Relaxed structures: amorphous In64Al20Ga16 oxide

A learned potential made each cell by melting and quenching, and DFT then relaxed it at 0 K.

A cell of the glass, with its volume free (Al8Ga6In26O60), relaxed in r2SCAN+rVV10:
100
Lattice="10.9002 0 0 0 10.9002 0 0 0 10.9002" pbc="T T T"
O 2.512 0.565 0.006
O 7.024 10.745 0.131
Ga 5.25 10.029 0.23
Al 9.571 6.097 0.562
O 10.489 7.606 0.649
Al 7.354 1.526 0.657
O 5.181 5.171 0.686
O 7.858 6.686 0.692
O 5.868 2.473 0.849
O 3.19 3.344 0.904
O 5.33 8.297 0.94
O 0.714 1.986 1.125
O 2.836 6.311 1.076
O 10.487 10.388 1.233
Ga 1.343 0.121 1.436
O 10.363 4.897 1.531
In 9.798 2.837 1.574
O 1.785 9.072 1.807
O 4.486 10.593 1.787
In 4.067 1.688 1.905
Al 3.309 4.873 1.996
O 8.299 1.267 2.093
In 6.533 4.537 2.062
In 6.973 7.92 2.177
In 10.701 8.646 2.6
O 8.598 9.016 2.569
In 3.672 8.715 2.694
O 8.122 3.701 2.878
O 2.229 0.762 3.036
Ga 8.593 10.742 3.112
O 4.732 4.59 3.215
O 2.191 4.372 3.353
O 7.124 6.207 3.38
In 0.292 5.073 3.547
O 10.399 2.862 3.606
O 5.617 8.541 3.671
O 10.443 7.002 3.838
O 4.756 1.79 3.881
O 3.433 6.96 3.935
O 10.21 10.659 4.073
In 0.681 1.399 4.305
Al 8.878 3.347 4.415
O 7.405 0.028 4.571
In 5.381 6.303 4.56
O 2.899 9.368 4.737
In 3.7 3.688 4.907
In 3.39 0.389 4.977
In 8.652 6.42 5.044
Ga 6.214 1.513 5.073
O 9.705 4.697 5.163
O 2.375 2.164 5.483
O 7.881 2.383 5.505
Al 3.22 7.803 5.487
In 6.208 9.322 5.535
O 7.766 8.027 5.825
O 6.792 5.355 6.036
O 5.171 0.163 6.081
In 9.207 0.169 6.07
O 10.739 1.499 6.238
O 3.817 5.284 6.241
O 4.869 7.759 6.247
O 5.255 2.772 6.267
O 2.11 7.291 6.712
O 10.113 9.394 6.888
O 7.6 10.048 7.142
O 1.185 4.33 7.202
O 9.606 6.839 7.177
In 7.151 3.468 7.279
Al 8.651 8.469 7.31
In 1.382 2.246 7.438
O 2.652 0.447 7.527
In 5.442 6.057 7.576
Ga 2.435 5.628 7.682
In 0.493 8.025 7.673
In 4.546 1.406 7.837
O 9.136 3.314 8.03
In 10.292 5.063 8.11
O 6.446 1.831 8.577
O 6.329 4.558 8.821
In 7.116 10.806 8.935
O 3.804 5.581 8.962
O 1.018 6.351 8.974
O 9.22 0.459 9.109
O 3.299 2.642 9.146
O 6.212 7.247 9.158
O 8.544 8.475 9.186
In 2.724 10.177 9.247
Al 9.574 2.18 9.307
O 4.911 10.506 9.35
O 0.46 2.453 9.356
O 0.803 9.231 9.396
O 9.157 5.732 9.772
Al 7.801 6.918 9.794
O 3.237 8.37 10.024
In 4.891 3.714 10.064
In 9.888 9.72 10.287
In 4.555 6.861 10.509
Ga 1.918 2.374 10.607
O 8.599 2.536 10.75
In 1.534 7.471 10.805

A cell of the glass, with its volume free (Al8Ga7In25O60), relaxed in r2SCAN+rVV10:
100
Lattice="10.8005 0 0 0 10.8005 0 0 0 10.8005" pbc="T T T"
Ga 9.677 4.248 0.03
In 0.021 0.526 0.143
O 6.423 9.348 0.332
O 3.61 1.131 0.404
In 1.974 5.357 0.417
Ga 4.621 7.492 0.714
O 3.695 9.116 0.72
In 10.729 7.712 0.789
Ga 5.015 10.632 0.769
O 10.737 5.544 0.925
O 8.654 0.903 0.957
In 7.126 2.767 1.276
O 10.374 9.67 1.346
O 5.14 3.468 1.437
O 1.074 1.474 1.649
O 3.443 6.329 1.576
O 6.05 6.865 1.644
Ga 2.841 2.2 1.673
In 7.666 8.129 1.687
O 2.183 3.911 1.857
O 9.558 3.409 1.966
O 1.452 7.991 2.365
In 5.382 5.125 2.61
O 9.408 7.316 2.621
O 4.755 10.5 2.646
Al 8.305 0.433 2.652
Al 10.679 2.213 2.699
In 2.863 9.629 2.722
O 7.005 1.548 2.965
In 9.479 5.242 2.97
O 7.95 9.594 3.208
Ga 2.531 6.724 3.285
O 9.813 0.811 3.426
O 7.34 4.603 3.408
In 10.525 9.157 3.416
O 3.333 2.095 3.462
In 5.174 1.362 3.911
O 1.417 10.329 3.964
In 2.285 3.83 4.11
O 3.903 5.478 4.072
O 1.137 5.694 4.051
O 0.404 2.89 4.22
O 3.264 8.124 4.404
O 6.545 7.175 4.633
Al 7.305 3.863 5.027
O 9.363 5.762 5.017
O 5.741 3.013 5.226
O 0.205 8.111 5.245
In 7.056 9.26 5.181
Al 0.171 6.367 5.393
O 5.832 0.152 5.519
In 10.203 1.47 5.459
O 8.46 2.671 5.497
In 4.657 6.98 5.55
Al 7.873 6.514 5.677
In 1.879 9.316 5.782
O 8.552 0.021 5.92
O 2.585 3.463 6.101
O 8.333 8.06 6.331
O 7.192 5.031 6.405
O 3.079 0.092 6.499
O 0.34 10.657 6.619
In 7.209 1.443 6.693
O 5.314 8.677 6.697
In 4.486 3.445 6.828
O 0.755 5.842 6.991
O 4.267 5.65 7.062
Ga 4.75 10.542 7.119
O 0.093 2.422 7.413
In 9.422 9.601 7.396
O 2.26 8.273 7.628
O 5.324 1.592 7.702
In 1.456 4.013 7.754
In 1.72 0.909 7.865
O 8.035 2.55 8.344
Ga 0.967 7.15 8.298
O 7.407 9.925 8.291
O 10.105 7.944 8.445
O 2.84 2.525 8.573
In 7.406 4.555 8.631
Al 9.697 2.152 8.7
O 7.237 6.695 8.69
In 6.043 8.388 8.691
Al 4.187 5.608 8.797
O 5.256 4.156 8.942
O 4.587 10.009 8.966
O 9.611 0.413 9.105
O 9.521 5.276 9.142
O 2.529 5.14 9.231
Al 8.889 6.93 9.232
In 2.802 9.056 9.548
O 1.465 10.613 9.603
In 4.614 2.217 9.691
O 4.534 7.108 9.678
O 10.541 2.772 10.1
O 1.461 7.378 10.139
In 7.723 10.799 10.109
O 6.156 1.241 10.739
O 7.807 4.187 10.777
O 8.782 7.749 10.756

A cell of the glass, with its volume free (Al8Ga6In26O60), relaxed in r2SCAN+rVV10:
100
Lattice="10.8052 0 0 0 10.8052 0 0 0 10.8052" pbc="T T T"
O 9.328 0.099 0.035
In 10.485 4.022 0.148
In 1.103 7.454 0.15
Al 3.649 9.728 0.162
O 2.864 0.781 0.281
O 5.677 2.379 0.451
In 7.99 6.58 0.493
O 4.5 8.108 0.62
O 1.995 9.27 0.676
O 5.128 10.62 0.849
O 9.838 7.744 0.911
O 4.325 4.998 1.204
In 7.292 3.497 1.272
Al 2.528 4.543 1.432
In 6.314 9.079 1.606
Ga 1.5 10.773 1.618
O 8.911 4.865 1.661
O 2.303 6.382 1.72
O 0.426 1.467 1.823
Ga 4.508 6.685 1.818
In 4.334 1.5 1.889
O 0.757 4.25 1.905
O 6.58 6.882 2.008
In 9.397 0.509 2.115
O 3.159 3.202 2.535
O 8.162 2.134 2.636
O 8.038 9.816 2.695
O 0.142 9.789 2.812
In 9.619 8.189 2.991
O 2.767 0.387 3.051
Ga 10.008 4.782 3.243
O 6.207 3.96 3.339
In 1.507 2.3 3.53
Ga 1.755 6.562 3.533
O 5.595 1.341 3.609
O 10.706 6.5 3.554
O 5.615 9.193 3.632
O 4.576 6.358 3.672
Al 6.954 2.438 3.929
In 6.867 6.039 3.909
O 2.438 8.118 4.09
In 4.168 4.259 4.263
O 10.783 3.486 4.374
O 8.098 7.844 4.425
Al 7.28 9.458 4.396
O 8.521 4.888 4.572
O 2.235 5.107 4.564
In 1.439 9.893 4.581
In 4.185 0.576 4.93
O 0.546 0.951 4.856
In 4.401 8.119 5.09
O 3.143 2.467 5.202
O 8.594 10.476 5.301
O 7.678 2.221 5.504
In 9.757 1.989 5.642
O 6.174 6.466 5.816
O 3.163 9.889 5.829
O 6.34 9.441 6.019
In 1.042 4.354 6.104
O 0.431 9.016 6.248
O 4.782 4.22 6.302
Al 8.626 4.845 6.353
In 6.987 0.56 6.709
O 5.055 1.341 6.659
Ga 9.758 9.957 6.719
In 7.514 7.797 6.839
Al 3.948 2.765 6.928
O 9.934 3.777 6.888
O 9.157 6.452 6.897
O 3.824 7.46 6.989
Al 5.644 5.489 7.251
O 1.073 6.128 7.294
O 9.955 0.849 7.424
In 1.927 8.174 7.412
O 7.258 4.495 7.538
O 2.292 3.435 7.583
O 8.541 9.27 7.92
O 6.376 6.889 8.33
Ga 10.307 6.475 8.401
O 7.235 0.985 8.712
O 4.47 5.311 8.678
O 4.207 2.326 8.843
In 2.384 5.301 8.785
In 4.704 7.762 9.04
O 0.05 8.18 9.07
Al 7.812 4.593 9.199
In 9.25 1.463 9.262
O 4.246 9.834 9.276
O 2.628 7.399 9.376
In 2.206 2.1 9.545
O 8.9 5.91 9.524
In 5.437 0.769 9.641
O 0.244 2.409 9.742
O 0.578 5.611 9.909
In 9.131 9.064 9.95
O 8.566 3.248 10.145
In 4.784 4.018 10.245
O 2.585 3.931 10.533
O 6.693 4.923 10.543
O 7.282 8.474 10.64

A cell of the glass, with its volume free (Al8Ga7In25O60), relaxed in r2SCAN+rVV10:
100
Lattice="10.8846 0 0 0 10.8846 0 0 0 10.8846" pbc="T T T"
O 10.522 9.185 0.308
In 2.684 0.491 0.423
O 2.064 4.297 0.537
O 5.41 8.588 0.552
O 0.771 1.2 0.695
O 4.414 1.58 0.795
In 0.279 3.177 0.822
In 7.338 4.446 0.762
In 5.012 6.517 0.802
O 7.983 10.396 0.933
O 1.342 7.333 1.106
In 7.571 8.197 1.149
In 6.197 0.671 1.333
In 10.022 0.065 1.351
O 5.459 4.683 1.707
Al 10.852 8.216 1.752
O 2.862 9.936 1.873
O 9.358 7.297 1.977
In 1.932 5.577 2.283
O 0.235 4.243 2.545
O 8.314 4.33 2.53
O 3.76 6.715 2.582
O 9.665 1.607 2.676
O 6.415 7.446 2.801
O 6.816 1.999 2.879
In 4.379 8.745 2.866
O 0.09 9.614 2.851
O 5.746 10.345 2.947
Al 8.402 2.704 3.15
In 9.758 5.664 3.278
Ga 1.756 10.244 3.331
In 4.919 5.132 3.67
O 2.959 4.277 3.812
O 1.522 1.112 3.893
O 0.747 6.444 3.898
Ga 5.816 2.028 4.438
O 2.892 9.287 4.436
O 4.106 1.4 4.528
O 8.108 9.342 4.492
Al 6.557 10.123 4.456
Ga 2.666 2.576 4.642
In 10.615 1.682 4.808
O 8.893 2.865 4.816
In 7.066 7.375 4.821
O 6.092 3.721 5.076
O 8.654 5.978 5.089
O 5.427 8.97 5.197
In 1.462 5.149 5.428
O 5.335 6.226 5.381
O 6.59 0.675 5.488
O 1.078 3.085 5.578
In 3.614 10.625 5.845
In 8.042 4.127 6.156
In 8.988 9.658 6.339
O 3.429 3.443 6.352
O 10.006 0.565 6.485
O 2.55 6.567 6.459
In 4.335 7.675 6.51
O 10.589 5.312 6.595
Al 9.502 6.71 6.686
O 10.581 8.167 6.734
O 8.001 7.774 6.777
O 2.091 0.661 6.901
In 5.147 4.12 7.162
Al 6.325 0.58 7.265
Ga 1.434 7.761 7.282
O 2.749 9.061 7.354
O 6.85 5.155 7.547
O 4.873 10.528 7.548
In 2.133 2.606 7.749
O 7.702 10.526 7.813
O 6.027 2.204 7.852
O 8.84 3.257 7.868
Al 10.387 0.847 8.23
O 5.334 7.659 8.336
Al 2.172 10.489 8.404
O 1.671 4.596 8.517
O 0.299 2.331 8.631
In 10.48 4.483 8.566
O 9.368 6.43 8.563
In 7.24 6.869 8.689
O 0.379 10.243 8.651
O 1.114 7.425 9.109
O 4.343 4.02 9.198
O 2.973 1.101 9.274
In 10.175 8.387 9.315
Ga 8.413 2.624 9.513
In 4.868 9.317 9.452
O 9.153 0.897 9.615
In 4.984 2.092 9.72
Ga 7.819 10.458 9.749
O 8.106 8.608 9.806
Ga 2.849 4.89 9.866
O 6.043 0.106 10.024
O 2.784 9.471 9.98
O 3.42 6.609 10.336
O 9.503 3.848 10.53
Al 2.145 7.834 10.486
O 6.964 2.64 10.662
O 6.998 6.299 10.784

A cell of the glass, with its volume free (Al8Ga6In26O60), relaxed in r2SCAN+rVV10:
100
Lattice="10.8891 0 0 0 10.8891 0 0 0 10.8891" pbc="T T T"
O 7.741 0.963 0.195
O 5.451 7.013 0.229
O 8.265 8.89 0.322
O 0.242 9.415 0.444
Ga 5.99 0.664 0.518
O 8.888 3.651 0.463
In 3.265 2.088 0.831
O 2.906 6.244 0.922
O 10.52 1.642 1.2
In 4.806 5.33 1.262
In 6.493 8.388 1.285
Ga 8.737 1.978 1.361
O 10.026 6.18 1.464
In 2.03 9.609 1.456
In 9.741 8.369 1.638
O 6.782 4.452 1.721
In 1.155 5.355 1.653
O 2.19 0.726 1.974
O 4.207 3.444 2.024
O 5.249 1.034 2.14
O 1.577 3.346 2.357
O 3.733 9.008 2.44
Al 0.837 1.744 2.492
O 7.907 7.335 2.601
In 8.43 5.311 2.763
In 6.073 2.855 3.046
O 0.566 8.932 3.042
O 8.008 2.094 3.053
O 6.262 9.085 3.27
O 8.943 9.721 3.312
O 4.666 5.7 3.396
O 1.851 6.059 3.512
In 4.785 10.468 3.642
In 3.112 4.15 3.745
O 10.832 1.025 3.849
In 3.693 7.437 3.767
O 9.882 4.237 3.909
Al 7.836 8.511 4
Al 10.475 10.17 3.972
O 7.412 5.154 4.646
In 0.622 7.366 4.648
In 9.316 2.326 4.709
O 5.049 3.371 4.745
O 3.205 0.275 4.776
O 9.385 7.358 4.822
O 5.928 0.705 5.151
O 2.431 8.277 5.211
O 2.34 3.04 5.321
In 5.561 5.364 5.526
O 5.034 7.528 5.598
O 10.8 9.574 5.599
In 9.264 5.314 5.711
O 7.45 9.009 5.797
In 4.217 1.786 5.886
O 3.422 5.428 6.019
O 8.835 0.684 6.102
O 0.662 5.712 6.172
In 1.958 10.212 6.196
Al 1.972 4.446 6.302
Ga 7.117 10.871 6.313
O 8.957 3.378 6.501
In 9.351 8.479 6.778
In 3.153 7.33 6.987
O 0.919 0.947 7.079
Ga 6.132 7.946 7.068
O 6.502 6.063 7.407
O 3.473 0.304 7.515
Ga 10.104 0.577 7.489
O 9.263 6.5 7.453
O 1.534 8.694 7.625
O 4.353 2.851 7.737
O 1.462 3.815 7.845
O 6.569 10.855 8.087
In 2.373 2.015 8.2
Al 8.752 3.171 8.219
O 4.642 8.325 8.207
O 7.521 8.25 8.37
O 9.77 9.846 8.394
In 0.591 5.621 8.463
Al 7.832 6.504 8.529
O 2.558 6.361 8.73
O 9.618 1.745 8.841
O 7.147 3.19 8.942
O 9.729 4.412 8.989
In 4.52 10.275 9.022
Al 5.391 2.94 9.124
In 0.679 8.834 9.446
In 7.89 10.027 9.569
O 10.569 6.993 9.753
O 4.806 1.523 10.184
O 1.892 1.952 10.184
O 7.997 5.897 10.18
In 3.649 7.349 10.156
In 10.835 2.745 10.286
O 2.848 9.316 10.298
O 5.317 4.208 10.352
Al 9.776 5.538 10.59
Ga 7.199 4.268 10.668
O 0.543 4.674 10.71
O 5.788 9.878 10.689

A cell of the glass, with its volume free (Al8Ga6In26O60), relaxed in r2SCAN+rVV10:
100
Lattice="10.8278 0 0 0 10.8278 0 0 0 10.8278" pbc="T T T"
In 5.632 8.755 0.011
O 9.588 1.14 0.135
O 7.597 9.169 0.305
O 1.711 0.499 0.39
O 10.816 3.915 0.411
O 2.18 5.604 0.399
O 10.276 9.162 0.429
In 6.278 2.703 0.747
In 3.468 3.99 0.832
O 4.749 10.336 0.99
O 2.046 8.182 1.099
In 6.628 5.836 1.212
O 8.653 6.425 1.165
In 9.253 2.955 1.398
In 8.73 10.477 1.402
O 4.435 2.202 1.471
Ga 0.916 4.942 1.686
O 5.458 7.479 1.707
Al 0.58 8.855 1.764
O 7.71 1.49 1.95
In 1.316 1.376 2.212
O 6.767 4.088 2.344
In 3.464 7.107 2.314
O 1.92 3.469 2.372
O 4.14 5.057 2.721
Al 9.36 6.496 2.745
O 0.317 10.343 2.685
In 4.764 0.526 2.802
O 10.089 4.868 2.913
O 10.598 7.739 2.942
O 10.263 2.134 3.1
O 1.746 5.902 3.147
O 2.825 0.783 3.442
O 8.389 10.037 3.426
Ga 5.508 3.598 3.709
O 7.99 6.813 3.761
Al 2.727 4.537 3.919
O 5.97 1.75 4.021
O 2.88 8.271 4.03
O 5.219 9.73 4.038
In 7.984 1.404 4.119
In 6.907 8.621 4.056
Ga 10.53 3.614 4.279
O 3.877 3.344 4.528
In 1.131 7.289 4.617
In 10.413 10.259 4.596
O 5.559 6.923 4.929
O 1.341 3.81 5.091
O 6.575 4.179 5.112
Ga 7.095 5.913 5.088
Al 3.868 9.3 5.062
In 2.823 1.795 5.297
O 9.165 3.023 5.39
O 2.897 5.685 5.553
O 8.957 0.411 5.72
O 0.855 0.908 5.687
O 0.53 8.922 5.914
O 3.37 10.725 5.91
O 0.114 6.099 6.024
O 7.402 8.725 6.05
Ga 4.298 6.613 6.272
Al 1.552 5.231 6.688
O 8.01 5.821 6.708
O 3.974 8.43 6.659
In 7.701 3.719 6.827
In 10.251 1.741 6.944
O 6.965 1.515 7.334
O 3.664 2.381 7.327
In 1.873 10.344 7.263
In 7.783 10.286 7.314
In 10.735 7.613 7.587
In 7.094 7.427 7.712
O 5.237 6.238 7.791
O 1.268 3.947 7.92
O 1.886 6.578 7.907
Ga 5.34 2.136 8.114
O 9.324 3.222 8.196
O 6.207 3.805 8.31
O 8.904 8.387 8.307
Al 4.42 9.09 8.271
O 9.338 0.372 8.418
O 1.116 1.279 8.359
Al 2.31 2.614 8.446
O 6.165 9.26 8.502
O 3.605 10.596 8.656
O 1.02 9.13 8.776
Al 5.812 5.283 9.164
In 10.551 4.515 9.309
In 8.117 1.806 9.388
O 10.541 6.543 9.544
O 4.038 8.037 9.655
O 5.899 1.472 9.822
O 6.975 6.527 9.78
In 2.052 7.326 9.9
In 0.171 10.773 9.889
O 3.106 2.74 9.971
In 8.904 7.701 10.338
In 3.698 0.746 10.541
O 7.981 3.495 10.654
O 5.254 4.726 10.752
